Relaxed point defects in Sc3RhO (Cmcm)

Each is one defect in a periodic cell, named by the atoms that it adds and removes. Nearby atoms may have rearranged, and its site needn't be the most stable one. Unless it was free, the lattice is the bulk crystal's, which may come from another functional.

One interstitial He atom (HeO4Rh4Sc12), relaxed in r2SCAN with the lattice free:
21
Lattice="-1.6332 -5.8781 0.0014 -4.8884 5.8749 -0.0013 11.4156 5.8866 -8.4764" pbc="T T T"
O 6.575 11.698 -8.475
Sc 6.526 4.163 -8.091
Sc 9.783 4.297 -7.955
Sc 6.621 0.658 -6.358
Rh 4.895 2.805 -6.36
Sc 4.795 6.515 -6.359
Rh 3.265 8.705 -6.362
He 6.53 5.419 -6.34
Sc 3.262 4.291 -4.764
Sc 0.005 4.155 -4.627
O 3.309 -0.06 -4.244
O 1.586 5.812 -4.242
Sc 1.634 1.458 -3.704
Sc -0.002 7.35 -3.719
Rh 1.631 -2.893 -2.108
Sc 0.001 -0.681 -2.121
Rh 0.004 2.983 -2.129
Sc -1.627 5.194 -2.121
Sc -4.895 1.468 -0.52
Sc -1.626 1.456 -0.536
O -3.308 -0.069 0

One interstitial F atom (FO16Rh16Sc48), relaxed in r2SCAN with the lattice free:
81
Lattice="-6.5923 0 -8.4591 0 0 16.9183 13.1846 11.6025 8.4591" pbc="T T T"
Rh -0.006 3.017 -2.127
Sc -1.658 1.518 -0.52
Sc 3.29 7.347 -0.549
O -3.302 0.009 -0.021
O 1.64 5.82 0.008
Sc -0.017 4.271 0.504
Sc 4.95 10.061 0.497
Sc -3.302 0.608 2.103
Sc -0.014 0.598 2.103
Rh 1.571 2.712 2.103
Rh -1.676 2.796 2.103
F 3.29 5.425 2.103
Sc 1.562 6.553 2.103
Sc 5.019 6.553 2.103
Sc 3.29 4.113 3.743
Sc -0.017 4.271 3.701
Sc 4.95 10.061 3.708
Sc 8.252 10.081 3.714
O -3.302 0.009 4.226
O 1.64 5.82 4.197
O 4.94 5.82 4.197
O 9.883 11.599 4.225
Sc -1.658 1.518 4.725
Sc 6.598 7.325 4.739
Sc 1.626 1.502 4.752
Sc 3.29 7.347 4.754
Rh -0.006 3.017 6.332
Rh 3.29 3.002 6.311
Sc 1.653 5.173 6.318
Sc 4.927 5.173 6.318
Rh 4.937 8.796 6.341
Rh 8.235 8.796 6.323
Sc 6.586 10.964 6.332
Sc 9.883 10.972 6.341
Sc -1.638 1.502 7.913
Sc 1.646 1.518 7.94
Sc 3.29 7.321 7.937
Sc 6.575 7.325 7.925
O 1.643 5.795 8.438
O 4.938 5.795 8.438
O 6.591 11.6 8.437
Sc 4.921 10.081 8.95
Sc 0.005 4.271 8.963
Sc 3.29 4.284 8.971
Sc 8.223 10.061 8.956
Sc -3.302 0.649 10.562
Sc 0.003 0.598 10.562
Rh -1.582 2.712 10.562
Rh 1.664 2.796 10.562
Sc 1.645 6.423 10.562
Sc 4.936 6.423 10.562
Rh 3.29 8.608 10.562
Rh 6.521 8.636 10.562
Rh 9.883 8.703 10.562
Sc 0.005 4.271 12.16
Sc 3.29 4.284 12.153
Sc 4.921 10.081 12.173
Sc 8.223 10.061 12.167
O 1.643 5.795 12.685
O 4.938 5.795 12.685
O 6.591 11.6 12.686
O 13.174 11.6 12.686
Sc -1.638 1.502 13.211
Sc 1.646 1.518 13.184
Sc 3.29 7.321 13.187
Sc 6.575 7.325 13.198
Rh 3.29 3.002 14.812
Sc 1.653 5.173 14.806
Sc 4.927 5.173 14.806
Rh 4.937 8.796 14.783
Rh 8.235 8.796 14.8
Sc 6.586 10.964 14.791
Sc 9.883 10.972 14.782
Sc 1.626 1.502 16.372
Sc 6.598 7.325 16.385
O 4.94 5.82 16.927
O 9.883 11.599 16.898
Sc 3.29 4.113 17.38
Sc 8.252 10.081 17.409
Rh 6.652 8.636 19.021
O 13.174 11.6 25.356

One interstitial H atom (HO16Rh16Sc48), relaxed in r2SCAN with the lattice free:
81
Lattice="-6.5664 0 -8.4571 0 0 16.9142 13.1328 11.5921 8.4571" pbc="T T T"
Rh -0.008 2.997 -2.119
Sc -1.651 1.513 -0.518
Sc 3.275 7.325 -0.526
O -3.291 0.001 -0.013
O 1.65 5.783 -0.001
Sc -0.007 4.263 0.511
Sc 4.918 10.057 0.504
Sc -3.291 0.612 2.109
Sc -0.009 0.607 2.109
Rh -1.651 2.783 2.109
Rh 1.611 2.759 2.109
H 3.275 5.363 2.109
Sc 1.634 6.431 2.109
Sc 4.917 6.431 2.109
Rh 3.275 8.639 2.109
Sc 3.275 4.218 3.721
Sc -0.007 4.263 3.707
Sc 4.918 10.057 3.715
Sc 8.202 10.058 3.714
O -3.291 0.001 4.231
O 1.65 5.783 4.219
O 4.901 5.783 4.219
O 6.56 11.585 4.227
O 9.842 11.581 4.226
Sc -1.651 1.513 4.736
Sc 1.63 1.509 4.747
Sc 3.275 7.325 4.744
Sc 6.556 7.309 4.734
Rh -0.008 2.997 6.338
Rh 3.275 2.993 6.345
Sc 1.641 5.159 6.334
Sc 4.91 5.159 6.334
Rh 4.921 8.779 6.344
Rh 8.196 8.779 6.332
Sc 6.559 10.96 6.338
Sc 9.842 10.954 6.338
Sc -1.646 1.509 7.929
Sc 1.635 1.513 7.939
Sc 3.275 7.311 7.938
Sc 6.561 7.309 7.941
O 1.631 5.785 8.454
O 4.919 5.785 8.454
Sc -0.009 4.263 8.968
Sc 3.275 4.269 8.975
Sc 4.915 10.058 8.962
Sc 8.199 10.057 8.961
Sc -3.291 0.618 10.566
Sc -0.007 0.607 10.566
Rh -1.627 2.759 10.566
Rh 1.635 2.783 10.566
Sc 1.624 6.415 10.566
Sc 4.927 6.415 10.566
Rh 3.275 8.584 10.566
Rh 6.551 8.605 10.566
Sc -0.009 4.263 12.164
Sc 3.275 4.269 12.157
Sc 4.915 10.058 12.171
Sc 8.199 10.057 12.172
O 1.631 5.785 12.679
O 4.919 5.785 12.679
Sc -1.646 1.509 13.204
Sc 1.635 1.513 13.194
Sc 3.275 7.311 13.195
Sc 6.561 7.309 13.191
Rh 3.275 2.993 14.788
Sc 1.641 5.159 14.799
Sc 4.91 5.159 14.799
Rh 4.921 8.779 14.789
Rh 8.196 8.779 14.801
Sc 6.559 10.96 14.795
Sc 9.842 10.954 14.795
Sc 1.63 1.509 16.386
Sc 6.556 7.309 16.399
O 4.901 5.783 16.913
O 6.56 11.585 16.905
O 9.842 11.581 16.907
O 13.124 11.585 16.905
Sc 3.275 4.218 17.411
Sc 8.202 10.058 17.419
Rh 6.566 8.605 19.023
O 13.124 11.585 21.142

One interstitial B atom (BO16Rh16Sc48), relaxed in r2SCAN with the lattice free:
81
Lattice="-6.5951 0 -8.4198 0 0.0001 16.8395 13.1902 11.6542 8.4197" pbc="T T T"
Sc -4.932 1.46 -3.781
Rh -2.983 2.976 -2.123
Sc -4.932 1.461 -0.464
Sc -1.601 1.505 -0.486
Sc 3.297 7.387 -0.513
O -3.274 0.015 -0.018
O 1.663 5.846 -0.017
Sc 0.004 4.288 0.46
Sc 4.962 10.137 0.504
Sc -3.288 0.628 2.096
Sc 0.019 0.628 2.078
Rh -1.635 2.825 2.087
Rh 1.663 2.811 2.082
Sc 1.663 6.44 2.09
Sc 4.96 6.434 2.087
Rh 3.316 8.637 2.077
Sc 4.959 10.137 3.671
Sc 8.258 10.12 3.668
Sc 0.036 4.279 3.758
Sc 3.29 4.279 3.758
O 0.005 0.015 4.193
O 1.663 5.867 4.175
O 4.972 5.856 4.189
Sc -1.669 1.505 4.66
Sc 3.342 7.422 4.669
Sc 6.623 7.387 4.687
Rh -0.286 2.976 6.297
B 1.663 3.198 6.297
Sc 4.972 5.309 6.297
Sc 1.663 5.524 6.297
Rh 4.976 8.869 6.297
Rh 8.258 8.86 6.297
Sc 6.606 11.022 6.297
Sc 9.91 11.022 6.297
Sc -1.669 1.505 7.934
Sc 3.342 7.422 7.925
Sc 6.623 7.387 7.907
O 0.005 0.015 8.402
O 1.663 5.867 8.42
O 4.972 5.856 8.406
Sc 0.036 4.279 8.837
Sc 3.29 4.279 8.837
Sc 4.959 10.137 8.924
Sc 8.258 10.12 8.926
Sc -3.288 0.628 10.498
Sc 0.019 0.628 10.516
Rh -1.635 2.825 10.507
Rh 1.663 2.811 10.512
Sc 1.663 6.44 10.505
Sc 4.96 6.434 10.507
Rh 3.316 8.637 10.518
Rh 6.604 8.637 10.497
Sc 0.004 4.288 12.134
Sc 3.322 4.288 12.134
Sc 4.962 10.137 12.09
Sc 8.258 10.133 12.093
O -3.274 0.015 12.613
O 1.663 5.846 12.611
O 4.949 5.856 12.609
O 6.633 11.641 12.611
O 9.883 11.641 12.611
Sc -1.601 1.505 13.08
Sc 1.663 1.531 13.134
Sc 3.297 7.387 13.107
Sc 6.578 7.422 13.089
Rh 0.06 3.022 14.717
Rh 3.266 3.022 14.717
Sc 1.663 5.24 14.717
Sc 4.949 5.309 14.717
Rh 8.258 8.838 14.717
Rh 4.945 8.869 14.717
Sc 6.63 11.007 14.717
Sc 9.886 11.007 14.717
Sc 1.663 1.531 16.3
Sc 6.578 7.422 16.345
O 4.949 5.856 16.825
O 6.633 11.641 16.823
O 9.883 11.641 16.823
Sc 3.322 4.288 17.3
Sc 8.258 10.133 17.341
Rh 6.604 8.637 18.937

One interstitial Be atom (BeO16Rh16Sc48), relaxed in r2SCAN with the lattice free:
81
Lattice="-6.6026 0 -8.3958 0 0 16.7916 13.2053 11.7022 8.3958" pbc="T T T"
Sc -4.951 1.398 -3.79
Rh -2.892 2.944 -2.106
Sc -1.603 1.452 -0.467
Sc 3.283 7.37 -0.493
Sc -4.951 1.398 -0.421
O 1.651 5.815 0.001
Sc -0.006 4.248 0.471
Sc 4.951 10.132 0.514
Sc -3.301 0.571 2.101
Sc 0.001 0.571 2.083
Rh -1.65 2.791 2.092
Rh 1.651 2.778 2.115
Sc 1.651 6.409 2.103
Sc 4.953 6.394 2.092
Rh 3.308 8.617 2.079
Sc 4.955 10.132 3.67
Sc 8.254 10.113 3.666
Sc 0.019 4.244 3.806
Sc 3.284 4.244 3.806
O 4.968 5.839 4.187
O 1.651 5.871 4.176
O 6.586 11.662 4.189
Sc -1.697 1.452 4.651
Sc 3.343 7.426 4.654
Sc 6.623 7.37 4.677
Rh -0.407 2.944 6.29
Be 1.651 3.199 6.29
Sc 4.971 5.314 6.29
Sc 1.651 5.594 6.29
Rh 8.254 8.85 6.29
Rh 4.979 8.863 6.29
Sc 6.605 11.023 6.29
Sc 9.903 11.023 6.29
Sc -1.697 1.452 7.929
Sc 3.343 7.426 7.926
Sc 6.623 7.37 7.903
O 4.968 5.839 8.393
O 1.651 5.871 8.404
O 6.586 11.662 8.391
O 9.922 11.662 8.391
Sc 0.019 4.244 8.774
Sc 3.284 4.244 8.774
Sc 4.955 10.132 8.91
Sc 8.254 10.113 8.914
Sc -3.301 0.571 10.479
Sc 0.001 0.571 10.497
Rh -1.65 2.791 10.488
Rh 1.651 2.778 10.465
Sc 1.651 6.409 10.477
Sc 4.953 6.394 10.488
Rh 3.308 8.617 10.501
Rh 6.598 8.617 10.475
Sc -0.006 4.248 12.109
Sc 3.309 4.248 12.109
Sc 4.951 10.132 12.066
Sc 8.254 10.131 12.069
O 1.651 5.815 12.579
O 4.938 5.839 12.583
O 6.627 11.636 12.584
O 9.881 11.636 12.584
Sc -1.603 1.452 13.047
Sc 6.562 7.426 13.05
Sc 1.651 1.488 13.105
Sc 3.283 7.37 13.073
Rh 0.078 2.99 14.686
Rh 3.225 2.99 14.686
Sc 1.651 5.222 14.686
Sc 4.935 5.314 14.686
Rh 8.254 8.829 14.686
Rh 4.927 8.863 14.686
Sc 6.628 11.001 14.686
Sc 9.881 11.001 14.686
Sc 1.651 1.488 16.267
Sc 6.562 7.426 16.322
O 4.938 5.839 16.789
O 6.627 11.636 16.788
O 9.881 11.636 16.788
Sc 3.309 4.248 17.263
Sc 8.254 10.131 17.303
Rh 6.598 8.617 18.897
O 9.922 11.662 20.98

One interstitial C atom (CO16Rh16Sc48), relaxed in r2SCAN with the lattice free:
81
Lattice="-6.5525 0 -8.4564 0 0 16.9127 13.1049 11.6607 8.4564" pbc="T T T"
Sc -4.879 1.476 -3.722
C -3.275 1.435 -2.132
Rh -0.02 3.033 -2.132
Sc -4.879 1.476 -0.542
Sc -1.672 1.476 -0.542
Sc 3.277 7.343 -0.532
O 1.639 5.819 -0.009
Sc 0.002 4.275 0.491
Sc 4.904 10.095 0.531
Sc -3.275 0.609 2.121
Sc 0.001 0.616 2.096
Rh -1.645 2.792 2.077
Rh 1.647 2.792 2.116
Sc 1.633 6.441 2.094
Sc 4.922 6.441 2.094
Rh 3.277 8.608 2.142
Sc 0 4.275 3.702
Sc 3.277 4.326 3.735
Sc 4.915 10.131 3.712
Sc 8.203 10.095 3.662
O -3.275 0.001 4.221
O 1.608 5.85 4.199
O 4.946 5.85 4.199
O 6.57 11.649 4.213
Sc -1.618 1.533 4.74
Sc 3.277 7.377 4.7
Sc 6.566 7.377 4.706
Rh 0.022 3.033 6.325
Rh 3.277 3.403 6.325
Sc 1.575 5.304 6.325
Sc 4.979 5.304 6.325
Rh 4.907 8.83 6.325
Rh 8.168 8.811 6.325
Sc 9.83 10.94 6.325
Sc 6.535 10.986 6.325
Sc -1.618 1.533 7.909
Sc 3.277 7.377 7.949
Sc 6.566 7.377 7.943
O -3.275 0.001 8.428
O 6.57 11.649 8.437
O 1.608 5.85 8.45
O 4.946 5.85 8.45
O 9.83 11.538 8.543
Sc 0 4.275 8.947
Sc 3.277 4.326 8.914
Sc 4.915 10.131 8.937
Sc 8.203 10.095 8.987
Sc -3.275 0.609 10.528
Rh 1.647 2.792 10.533
Rh 3.277 8.608 10.507
Sc 0.001 0.616 10.553
Rh -1.645 2.792 10.572
Sc 1.633 6.441 10.555
Sc 4.922 6.441 10.555
Rh 6.553 8.628 10.553
Sc 3.277 4.271 12.134
Sc 4.904 10.095 12.118
Sc 0.002 4.275 12.159
Sc 8.192 10.131 12.168
O 1.639 5.819 12.658
O 4.916 5.819 12.658
Sc -1.672 1.476 13.191
Sc 1.62 1.533 13.196
Sc 3.277 7.343 13.181
Sc 6.541 7.377 13.163
Rh 3.277 3.015 14.781
Sc 1.645 5.197 14.781
Sc 4.909 5.197 14.781
Rh 4.939 8.811 14.781
Rh 8.2 8.83 14.781
Sc 6.572 10.986 14.781
Sc 9.83 11.056 14.781
Sc 1.62 1.533 16.366
Sc 6.541 7.377 16.399
O 4.916 5.819 16.904
Sc 3.277 4.271 17.428
Sc 8.192 10.131 17.394
Rh 6.553 8.628 19.009
O 9.83 11.538 21.019
O 13.089 11.649 21.125
O 13.089 11.649 25.349

One interstitial Zn atom (O16Rh16Sc48Zn), relaxed in r2SCAN with the lattice free:
81
Lattice="-6.6228 -0.0001 -8.3915 0 0.0001 16.7829 13.2456 11.7358 8.3913" pbc="T T T"
Sc -4.967 1.388 -3.896
Rh -2.638 3.04 -2.098
Sc 3.283 7.446 -0.475
Sc -1.603 1.47 -0.445
Sc -4.967 1.388 -0.299
O 1.656 5.881 0.012
Sc -0.012 4.291 0.45
Sc 4.96 10.193 0.52
Sc -3.309 0.591 2.122
Sc -0.003 0.591 2.074
Rh -1.656 2.821 2.098
Rh 1.656 2.823 2.101
Sc 4.967 6.444 2.098
Sc 1.656 6.455 2.113
Rh 3.317 8.677 2.091
Sc 4.974 10.193 3.677
Sc 8.278 10.172 3.652
Sc 0.004 4.282 3.826
Sc 3.307 4.282 3.826
O 1.656 5.933 4.18
O 4.988 5.905 4.187
Sc -1.709 1.47 4.641
Sc 3.356 7.492 4.648
Sc 6.651 7.446 4.671
Rh -0.673 3.04 6.294
Zn 1.656 3.196 6.294
Sc 5.003 5.435 6.294
Sc 1.656 5.692 6.294
Rh 4.993 8.923 6.294
Rh 8.278 8.917 6.294
Sc 6.635 11.08 6.294
Sc 9.922 11.08 6.294
Sc -1.709 1.47 7.947
Sc 6.651 7.446 7.917
Sc 3.356 7.492 7.94
O 1.656 5.933 8.408
O 4.988 5.905 8.401
O 9.966 11.729 8.397
Sc 0.004 4.282 8.762
Sc 3.307 4.282 8.762
Sc 4.974 10.193 8.911
Sc 8.278 10.172 8.936
Sc -3.309 0.591 10.466
Sc -0.003 0.591 10.514
Rh -1.656 2.821 10.49
Rh 1.656 2.823 10.487
Sc 4.967 6.444 10.49
Sc 1.656 6.455 10.474
Rh 3.317 8.677 10.497
Rh 6.617 8.677 10.482
Sc -0.012 4.291 12.137
Sc 3.324 4.291 12.137
Sc 4.96 10.193 12.068
Sc 8.278 10.19 12.082
O 1.656 5.881 12.576
O 4.946 5.905 12.578
O 6.651 11.695 12.591
O 9.906 11.695 12.591
O 13.214 11.729 12.583
Sc -1.603 1.47 13.033
Sc 6.578 7.492 13.04
Sc 1.656 1.527 13.103
Sc 3.283 7.446 13.062
Rh 0.142 3.051 14.685
Rh 3.169 3.051 14.685
Sc 1.656 5.31 14.685
Sc 4.931 5.435 14.685
Rh 4.941 8.923 14.685
Rh 8.278 8.886 14.685
Sc 6.641 11.062 14.685
Sc 9.916 11.062 14.685
Sc 1.656 1.527 16.268
Sc 6.578 7.492 16.331
O 4.946 5.905 16.792
O 6.651 11.695 16.779
O 9.906 11.695 16.779
O 13.214 11.729 16.788
Sc 3.324 4.291 17.233
Sc 8.278 10.191 17.288
Rh 6.617 8.677 18.888
O 9.966 11.729 20.974

One interstitial S atom (O16Rh16SSc48), relaxed in r2SCAN with the lattice free:
81
Lattice="6.6631 -0.0672 -8.5259 -0.01 -0.1407 -17.0593 -13.3256 11.6101 8.6165" pbc="T T T"
Sc 1.618 1.388 -17.671
Sc -3.385 7.161 -17.571
O 3.3 -0.121 -17.086
O -1.725 5.626 -17.054
Sc -0.182 3.974 -16.468
Sc -5.007 9.918 -16.473
Sc -0.043 0.483 -14.973
Sc 3.292 0.603 -14.962
Rh -1.752 2.639 -14.871
Sc -5.025 6.271 -14.936
Sc -1.669 6.281 -14.933
Rh -3.364 8.421 -14.884
Rh 1.458 2.538 -14.817
Sc -3.331 4.136 -13.336
Sc -5.006 9.921 -13.252
Sc -0.062 4.136 -13.218
Sc -8.339 9.912 -13.229
O 3.283 -0.099 -12.825
O -5.03 5.653 -12.848
O -1.686 5.663 -12.784
O -6.672 11.418 -12.718
Sc -1.695 1.385 -12.326
Sc 1.613 1.382 -12.287
Sc -6.698 7.18 -12.32
Sc -3.346 7.179 -12.326
Rh -3.291 2.847 -10.752
Sc -5.008 4.885 -10.829
Rh -0.015 2.906 -10.673
Rh -8.406 8.675 -10.679
Rh -5.027 8.674 -10.746
Sc -1.73 5.039 -10.602
Sc -10.031 10.827 -10.598
Sc -6.68 10.768 -10.586
Sc -3.263 7.371 -9.151
Sc -1.661 1.416 -9.111
Sc 1.648 1.398 -9.08
Sc 4.948 1.405 -9.108
Sc -6.816 7.34 -9.106
S -5.039 5.684 -8.542
O -1.613 5.717 -8.51
O -6.677 11.447 -8.471
Sc 0.011 4.165 -8.007
Sc -5.019 9.918 -7.902
Sc -8.385 9.983 -7.917
Sc -3.277 3.978 -7.827
Sc 0.011 0.518 -6.431
Sc 3.309 0.553 -6.43
Rh -1.498 2.597 -6.372
Rh 1.683 2.729 -6.393
Sc -1.702 6.42 -6.402
O -3.346 5.292 -6.275
Rh -6.775 8.57 -6.278
Sc -4.984 6.513 -6.229
Sc -0.019 4.196 -4.804
Sc -3.354 4.054 -4.729
Sc -8.372 9.998 -4.718
Sc -5.02 9.958 -4.688
O 3.324 -0.028 -4.275
O -5.082 5.732 -4.187
O -1.614 5.749 -4.227
O -6.68 11.491 -4.199
Sc -1.675 1.443 -3.782
Sc 1.659 1.485 -3.808
Sc -6.711 7.246 -3.717
Sc -3.326 7.27 -3.683
Rh -0.084 2.92 -2.233
Rh -8.314 8.749 -2.189
Rh -3.368 2.961 -2.149
Sc -5.013 5.122 -2.118
Sc -1.678 5.107 -2.128
Rh -5.014 8.724 -2.111
Sc -10.028 10.845 -2.064
Sc -6.671 10.881 -2.073
Sc -6.675 7.304 -0.518
O -5.015 5.772 0.011
O -10.017 11.533 0.047
O -6.683 11.534 0.045
Sc -3.373 4.24 0.539
Sc -8.318 10.026 0.599
Rh -6.617 8.605 2.191
Rh -9.952 8.718 2.244

One interstitial Cl atom (ClO16Rh16Sc48), relaxed in r2SCAN with the lattice free:
81
Lattice="-6.6849 -0.0736 -8.5294 0.0003 0.1442 17.0586 -13.367 11.4507 -8.4329" pbc="T T T"
Rh -15.009 8.671 -10.707
Sc -11.707 5.034 -10.645
Sc -16.74 10.75 -10.589
Sc -13.373 7.218 -9.038
O -11.713 5.689 -8.515
O -16.729 11.441 -8.479
Sc -10.074 4.16 -7.987
Sc -15.023 9.938 -7.921
Sc -6.725 0.553 -6.439
Sc -11.713 6.336 -6.399
Rh -8.442 2.702 -6.339
Rh -13.325 8.519 -6.329
Rh -10.054 8.479 -6.347
Rh -16.668 8.627 -6.278
Sc -10.021 4.2 -4.805
Sc -6.745 4.194 -4.686
Sc -15.044 9.964 -4.693
Sc -11.699 9.974 -4.719
O -3.387 -0.027 -4.299
O -11.721 5.708 -4.311
O -8.37 5.722 -4.248
O -13.368 11.465 -4.18
Sc -5.062 1.45 -3.758
Sc -8.381 1.452 -3.79
Sc -13.397 7.239 -3.782
Sc -10.033 7.242 -3.786
Sc -11.699 4.953 -2.304
Rh -9.988 2.92 -2.191
Rh -11.72 8.701 -2.199
Rh -6.693 2.967 -2.144
Sc -8.411 5.095 -2.074
Rh -15.116 8.732 -2.132
Sc -13.373 10.807 -2.053
Sc -16.741 10.881 -2.057
Sc -8.332 1.466 -0.587
Sc -5.025 1.46 -0.551
Sc -1.723 1.474 -0.584
Sc -13.55 7.412 -0.585
Sc -9.91 7.445 -0.633
Cl -11.727 5.749 0.007
O -8.311 5.787 0.01
O -13.37 11.491 0.061
Sc -6.659 4.229 0.521
Sc -15.093 10.033 0.624
Sc -11.712 9.954 0.627
Sc -9.912 3.971 0.707
Sc -6.658 0.576 2.097
Sc -3.366 0.615 2.097
Rh -8.165 2.659 2.133
Rh -4.994 2.796 2.138
Sc -8.406 6.475 2.126
O -10.069 5.349 2.195
Rh -13.472 8.622 2.246
Sc -11.69 6.597 2.34
Sc -6.705 4.261 3.719
Sc -10.053 4.128 3.775
Sc -11.716 10.006 3.848
Sc -15.075 10.058 3.819
O -3.351 0.042 4.256
O -11.766 5.801 4.339
O -8.324 5.804 4.289
O -13.378 11.544 4.338
Sc -5.02 1.559 4.722
Sc -8.356 1.525 4.75
Sc -13.415 7.309 4.831
Sc -10.015 7.334 4.86
Rh -6.752 2.996 6.308
Rh -10.062 3.028 6.374
Sc -8.364 5.156 6.399
Rh -11.711 8.779 6.429
Sc -13.371 10.94 6.464
Sc -5.058 1.604 7.926
Sc -10.075 7.358 8.024
O -3.366 0.085 8.504
O -8.375 5.827 8.538
O -13.389 11.587 8.583
Sc -6.896 4.162 9.141
Sc -11.698 10.116 9.123
Sc -3.373 0.82 10.628
Sc -8.349 6.489 10.664
Rh -5.227 2.752 10.758
